Relaxed crystal structures

MoAl5 (P6322), relaxed in PBE:
{"group": "P6_322", "cell": {"a": 4.915, "c": 8.88}, "sites": [["Mo", "2c", "1/3", "2/3", 0.25], ["Al", "2b", 0, 0, 0.25], ["Al", "2d", "1/3", "2/3", 0.75], ["Al", "6g", 0.662, 0, 0]]}

MoPt2 (Immm), relaxed in PBE:
{"group": "Immm", "cell": {"a": 2.781, "b": 8.361, "c": 3.971}, "sites": [["Mo", "2a", 0, 0, 0], ["Pt", "4g", 0, 0.3368, 0]]}

HfMo2 (Fd-3m), relaxed in PBE:
{"group": "Fd-3m", "origin": 2, "cell": {"a": 7.576}, "sites": [["Hf", "8a", 0.125, 0.125, 0.125], ["Mo", "16d", 0.5, 0.5, 0.5]]}

MoPt (Pmma), relaxed in PBE:
{"group": "Pmma", "cell": {"a": 4.501, "b": 2.75, "c": 4.97}, "sites": [["Mo", "2e", 0.25, 0, 0.8369], ["Pt", "2f", 0.25, 0.5, 0.3355]]}

Mo3Al (Pm-3n), relaxed in PBE:
{"group": "Pm-3n", "cell": {"a": 4.966}, "sites": [["Al", "2a", 0, 0, 0], ["Mo", "6c", 0.25, 0, 0.5]]}

Ta4MoOs3 (Im-3m), relaxed in PBE:
{"group": "Im-3m", "cell": {"a": 6.39}, "sites": [["Mo", "2a", 0, 0, 0], ["Os", "6b", 0, 0.5, 0.5], ["Ta", "8c", 0.25, 0.25, 0.25]]}

Nb4MoOs3 (Im-3m), relaxed in PBE:
{"group": "Im-3m", "cell": {"a": 6.389}, "sites": [["Mo", "2a", 0, 0, 0], ["Os", "6b", 0, 0.5, 0.5], ["Nb", "8c", 0.25, 0.25, 0.25]]}

Ta2MoRh (Fm-3m), relaxed in PBE:
{"group": "Fm-3m", "cell": {"a": 6.409}, "sites": [["Mo", "4a", 0, 0, 0], ["Rh", "4b", 0.5, 0.5, 0.5], ["Ta", "8c", 0.25, 0.25, 0.25]]}

Nb4MoRu3 (Im-3m), relaxed in PBE:
{"group": "Im-3m", "cell": {"a": 6.369}, "sites": [["Mo", "2a", 0, 0, 0], ["Ru", "6b", 0, 0.5, 0.5], ["Nb", "8c", 0.25, 0.25, 0.25]]}
